Relaxed structures: Fm-3m Ag(110) on Ama2 Sr2SnS4(010)

6 cells of Ag(110) on 1 of Sr2SnS4(010), with [1-1-1] along [001]; the film is strained by +2.9% and −0.1% in the plane and −0.8% along its normal. The learned potential PET-MAD placed the film on the substrate, for up to three pairs of terminations. DFT then relaxed up to 6 Å on each side of the interface, with the rest of the substrate held and the rest of the film rigid, and the same atoms of each slab alone.

The slab of Ama2 Sr2SnS4(010) alone (32 S, 8 Sn and 16 Sr atoms), relaxed in r2SCAN+rVV10:
56
Lattice="7.2748 0 0 0 9.9942 0 0 0 33.6" pbc="T T F"
Sr 0.208 0.11 7.054
S 1.167 7.399 7.1
S 5.874 2.491 7.171
Sr 3.696 7.238 8.581
Sn 4.101 2.502 8.747
S 2.452 0.713 8.77
S 2.704 4.449 8.806
S 5.862 9.205 9.214
Sn 0.107 7.332 9.273
S 5.97 5.468 9.515
Sr 0.353 2.994 9.691
S 5.095 2.353 10.955
S 1.844 7.452 10.955
Sr 3.577 9.965 11.615
Sr 3.781 4.912 11.699
S 1.905 2.499 12.267
S 4.982 7.496 12.355
Sr 0.284 7.496 13.6
Sn 0.196 2.499 13.939
S 6.074 0.548 13.969
S 6.074 4.449 13.969
S 2.436 5.546 14.462
Sn 3.834 7.496 14.492
S 2.436 9.446 14.462
Sr 3.922 2.499 14.832
S 1.344 2.499 16.077
S 5.542 7.496 16.164
Sr 7.27 0 16.797
Sr 7.27 4.997 16.797
S 5.542 2.499 17.431
S 1.344 7.496 17.518
Sr 3.922 7.496 18.763
S 2.436 0.548 19.133
Sn 3.834 2.499 19.102
S 2.436 4.449 19.133
S 6.074 5.546 19.626
S 6.074 9.446 19.626
Sn 0.196 7.496 19.656
Sr 0.284 2.499 19.995
S 4.982 2.499 21.24
S 1.905 7.496 21.328
Sr 3.773 9.915 21.9
Sr 3.571 4.967 21.984
S 5.096 7.356 22.646
S 1.839 2.455 22.655
Sr 0.354 7.976 23.923
S 5.962 0.466 24.091
Sn 0.098 2.333 24.33
S 5.855 4.209 24.402
S 2.452 5.706 24.832
S 2.703 9.446 24.802
Sn 4.103 7.498 24.851
Sr 3.693 2.243 25.041
S 5.867 7.474 26.442
S 1.154 2.398 26.503
Sr 0.216 5.104 26.572

The strained slab of Fm-3m Ag(110) alone (48 Ag atoms), relaxed in r2SCAN+rVV10:
48
Lattice="7.2748 0 0 0 9.9942 0 0 0 23.04" pbc="T T F"
Ag 2.323 0.773 6.609
Ag 7.177 2.437 6.609
Ag 4.756 4.101 6.609
Ag 2.329 5.773 6.608
Ag 7.178 7.438 6.609
Ag 4.753 9.098 6.609
Ag 4.751 1.602 7.9
Ag 2.331 3.273 7.899
Ag 7.182 4.937 7.898
Ag 4.756 6.599 7.901
Ag 2.331 8.27 7.902
Ag 7.177 9.934 7.903
Ag 2.329 0.772 9.402
Ag 7.181 2.439 9.4
Ag 4.756 4.102 9.401
Ag 2.333 5.769 9.402
Ag 7.183 7.434 9.402
Ag 4.755 9.099 9.401
Ag 4.757 1.604 10.799
Ag 2.331 3.269 10.8
Ag 7.181 4.937 10.8
Ag 4.758 6.602 10.8
Ag 2.331 8.268 10.8
Ag 7.179 9.933 10.8
Ag 2.33 0.772 12.24
Ag 7.18 2.438 12.24
Ag 4.755 4.103 12.24
Ag 2.33 5.769 12.24
Ag 7.18 7.435 12.24
Ag 4.755 9.1 12.24
Ag 4.76 1.602 13.645
Ag 2.335 3.268 13.645
Ag 7.185 4.934 13.645
Ag 4.76 6.599 13.645
Ag 2.335 8.265 13.645
Ag 7.185 9.931 13.645
Ag 2.333 0.77 15.14
Ag 7.183 2.436 15.14
Ag 4.758 4.101 15.14
Ag 2.333 5.767 15.14
Ag 7.183 7.433 15.14
Ag 4.758 9.099 15.14
Ag 4.756 1.603 16.432
Ag 2.332 3.268 16.432
Ag 7.181 4.934 16.432
Ag 4.756 6.6 16.432
Ag 2.332 8.266 16.432
Ag 7.181 9.931 16.432
